Relaxed structures: Fm-3m Au(110) on I4/mmm Sr2ZnN2(110)

9 cells of Au(110) on 3 of Sr2ZnN2(110), with [1-11] along [1-1-1]; the film is strained by +0.5% and −3.7% in the plane and +2.2% along its normal. The learned potential PET-MAD placed the film on the substrate, for up to three pairs of terminations. DFT then relaxed up to 6 Å on each side of the interface, with the rest of the substrate held and the rest of the film rigid, and the same atoms of each slab alone.

The interface (Au72N54Sr54Zn27), relaxed in r2SCAN+rVV10:
207
Lattice="2.7161 6.3919 0 -13.5807 6.3919 0 0 0 48" pbc="T T F"
Sr -2.716 2.091 6.822
Sr -5.431 4.302 6.822
Sr 0.002 4.302 6.822
Zn -8.152 6.39 6.762
Zn -2.72 6.39 6.762
Zn 2.713 6.39 6.762
Sr -10.864 8.483 6.822
Sr -5.432 8.483 6.822
Sr -8.147 10.694 6.822
N -0.002 1.817 6.872
N -8.16 4.569 6.872
N -2.728 4.569 6.872
N -8.151 8.209 6.872
N -2.718 8.209 6.872
N -10.876 10.961 6.872
N -2.718 1.82 9.465
Sr -0.001 2.016 9.504
Sr -8.15 4.378 9.505
Sr -2.718 4.378 9.505
N -5.438 4.57 9.466
N -0.006 4.57 9.466
Zn -10.866 6.391 9.464
Zn -5.434 6.391 9.464
Zn -0.001 6.392 9.464
N -10.867 8.212 9.465
N -5.434 8.212 9.465
Sr -8.149 8.408 9.504
Sr -2.717 8.408 9.504
Sr -10.866 10.77 9.505
N -8.154 10.962 9.466
Zn 0 0 12.198
N 0 1.826 12.198
Sr -2.716 2.022 12.198
Sr -5.432 4.37 12.198
Sr 0 4.37 12.198
N -8.148 4.566 12.198
N -2.716 4.566 12.198
Zn -8.148 6.392 12.198
Zn -2.716 6.392 12.198
N -8.148 8.218 12.198
N -2.716 8.218 12.198
Sr -10.865 8.414 12.198
Sr -5.432 8.414 12.198
Sr -8.148 10.761 12.198
N -10.865 10.958 12.198
N -2.716 1.826 14.915
Sr 0 2.022 14.915
Sr -8.148 4.37 14.915
Sr -2.716 4.37 14.915
N -5.432 4.566 14.915
N 0 4.566 14.915
Zn -10.865 6.392 14.915
Zn -5.432 6.392 14.915
Zn 0 6.392 14.915
N -10.865 8.218 14.915
N -5.432 8.218 14.915
Sr -8.148 8.414 14.915
Sr -2.716 8.414 14.915
Sr -10.865 10.761 14.915
N -8.148 10.958 14.915
Zn 0 0 17.631
N 0 1.826 17.631
Sr -2.716 2.022 17.631
Sr -5.432 4.37 17.631
Sr 0 4.37 17.631
N -8.148 4.566 17.631
N -2.716 4.566 17.631
Zn -8.148 6.392 17.631
Zn -2.716 6.392 17.631
N -8.148 8.218 17.631
N -2.716 8.218 17.631
Sr -10.865 8.414 17.631
Sr -5.432 8.414 17.631
Sr -8.148 10.761 17.631
N -10.865 10.958 17.631
N -2.716 1.826 20.347
Sr 0 2.022 20.347
Sr -8.148 4.37 20.347
Sr -2.716 4.37 20.347
N -5.432 4.566 20.347
N 0 4.566 20.347
Zn -10.865 6.392 20.347
Zn -5.432 6.392 20.347
Zn 0 6.392 20.347
N -10.865 8.218 20.347
N -5.432 8.218 20.347
Sr -8.148 8.414 20.347
Sr -2.716 8.414 20.347
Sr -10.865 10.761 20.347
N -8.148 10.958 20.347
Zn 0 0 23.063
N 0 1.826 23.063
Sr -2.716 2.022 23.063
Sr -5.432 4.37 23.063
Sr 0 4.37 23.063
N -8.148 4.566 23.063
N -2.716 4.566 23.063
Zn -8.148 6.392 23.063
Zn -2.716 6.392 23.063
N -8.148 8.218 23.063
N -2.716 8.218 23.063
Sr -10.865 8.414 23.063
Sr -5.432 8.414 23.063
Sr -8.148 10.761 23.063
N -10.865 10.958 23.063
Sr 0.004 2.026 25.708
Sr -2.719 4.335 25.679
N 0.024 4.588 25.71
Zn -0.008 6.404 25.724
Sr -2.715 8.413 25.746
N -2.738 1.821 25.753
Sr -8.16 4.372 25.828
N -5.453 4.576 25.758
Zn -10.849 6.419 25.844
Zn -5.44 6.4 25.822
N -10.841 8.245 25.779
Sr -8.158 8.433 25.845
Sr -10.844 10.804 25.77
N -5.446 8.222 25.876
N -8.14 10.984 25.882
N -2.721 4.508 28.141
N -0.009 1.943 28.215
Sr -0.008 4.417 28.319
Zn -2.749 6.353 28.262
Sr -5.368 4.273 28.398
N -2.675 8.174 28.359
N -10.904 11.075 28.431
Sr -2.585 1.981 28.544
N -8.052 4.554 28.499
Zn -13.496 6.542 28.512
N -8.26 8.233 28.519
Sr -10.999 8.563 28.472
Zn -8.163 6.394 28.618
Sr -5.421 8.411 28.644
Sr -8.195 10.778 28.662
Au -2.646 4.615 30.277
Au -2.405 7.768 30.573
Au -7.393 4.733 30.742
Au -11.338 11.514 30.674
Au -9.059 7.903 30.752
Au -4.895 6.126 30.943
Au -11.597 6.604 30.896
Au -0.207 3.78 31.293
Au -6.876 9.511 31.272
Au -0.163 6.541 31.708
Au -0.392 1.208 32.166
Au -4.761 3.606 32.209
Au -4.505 8.563 32.29
Au -11.48 9.047 32.275
Au -9.169 10.561 32.339
Au -9.46 5.653 32.489
Au -6.955 7.009 32.514
Au -2.328 4.908 32.807
Au -2.523 2.288 33.748
Au 2.135 5.244 33.683
Au -2.254 7.512 33.651
Au -7.072 4.522 33.836
Au -9.253 8.125 33.843
Au -4.655 5.996 33.939
Au -11.722 6.671 33.911
Au -6.804 9.523 34.049
Au -0.119 3.689 34.061
Au -0.066 6.306 35.238
Au -4.798 3.446 35.312
Au -4.48 8.451 35.335
Au -9.118 10.596 35.333
Au -0.358 1.234 35.363
Au -9.381 5.626 35.381
Au -6.944 7.004 35.389
Au -11.467 9.137 35.367
Au -2.428 4.893 35.489
Au -2.579 2.393 36.871
Au -0.165 3.813 36.871
Au -7.106 4.523 36.871
Au -4.692 5.944 36.871
Au -11.633 6.654 36.871
Au -2.278 7.364 36.871
Au -9.219 8.075 36.871
Au -6.805 9.495 36.871
Au -11.331 11.626 36.871
Au -0.314 1.327 38.326
Au -4.841 3.458 38.326
Au -2.427 4.878 38.326
Au -9.368 5.588 38.326
Au -0.012 6.299 38.326
Au -6.954 7.009 38.326
Au -4.539 8.429 38.326
Au -11.481 9.139 38.326
Au -9.066 10.56 38.326
Au -2.578 2.389 39.922
Au -0.164 3.809 39.922
Au -7.105 4.519 39.922
Au -4.691 5.94 39.922
Au -11.632 6.65 39.922
Au -2.276 7.36 39.922
Au -9.217 8.07 39.922
Au -6.803 9.491 39.922
Au -11.33 11.622 39.922
Au -0.314 1.323 41.241
Au -4.841 3.453 41.241
Au -2.427 4.874 41.241
Au -9.368 5.584 41.241
Au -0.012 6.294 41.241
Au -6.954 7.004 41.241
Au -4.539 8.425 41.241
Au -11.48 9.135 41.241
Au -9.066 10.556 41.241

The strained slab of Fm-3m Au(110) alone (Au72), relaxed in r2SCAN+rVV10:
72
Lattice="2.7161 6.3919 0 -13.5807 6.3919 0 0 0 24" pbc="T T F"
Au -2.577 2.408 6.873
Au -0.163 3.828 6.873
Au -7.104 4.538 6.873
Au -4.69 5.959 6.873
Au -11.631 6.669 6.873
Au -2.275 7.379 6.873
Au -9.217 8.09 6.873
Au -6.802 9.51 6.873
Au -11.329 11.641 6.873
Au -0.314 1.343 8.206
Au -4.841 3.473 8.206
Au -2.426 4.894 8.206
Au -9.368 5.604 8.206
Au -0.012 6.314 8.206
Au -6.953 7.024 8.206
Au -4.539 8.445 8.206
Au -11.48 9.155 8.206
Au -9.066 10.575 8.206
Au -2.578 2.408 9.798
Au -0.164 3.829 9.798
Au -7.105 4.539 9.798
Au -4.691 5.96 9.798
Au -11.632 6.67 9.798
Au -2.276 7.38 9.798
Au -9.217 8.09 9.798
Au -6.803 9.511 9.798
Au -11.33 11.641 9.798
Au -0.314 1.344 11.223
Au -4.841 3.474 11.223
Au -2.427 4.895 11.223
Au -9.368 5.605 11.223
Au -0.013 6.315 11.223
Au -6.954 7.025 11.223
Au -4.54 8.446 11.223
Au -11.481 9.156 11.223
Au -9.066 10.576 11.223
Au -2.577 2.409 12.758
Au -0.163 3.83 12.758
Au -7.104 4.54 12.758
Au -4.69 5.96 12.758
Au -11.631 6.671 12.758
Au -2.276 7.381 12.758
Au -9.217 8.091 12.758
Au -6.802 9.511 12.758
Au -11.329 11.642 12.758
Au -0.312 1.344 14.213
Au -4.839 3.474 14.213
Au -2.425 4.895 14.213
Au -9.366 5.605 14.213
Au -0.01 6.315 14.213
Au -6.952 7.025 14.213
Au -4.537 8.446 14.213
Au -11.478 9.156 14.213
Au -9.064 10.576 14.213
Au -2.576 2.405 15.809
Au -0.162 3.826 15.809
Au -7.103 4.536 15.809
Au -4.688 5.956 15.809
Au -11.63 6.667 15.809
Au -2.274 7.377 15.809
Au -9.215 8.087 15.809
Au -6.801 9.507 15.809
Au -11.328 11.638 15.809
Au -0.312 1.339 17.128
Au -4.839 3.47 17.128
Au -2.425 4.89 17.128
Au -9.366 5.601 17.128
Au -0.01 6.311 17.128
Au -6.952 7.021 17.128
Au -4.537 8.441 17.128
Au -11.478 9.152 17.128
Au -9.064 10.572 17.128
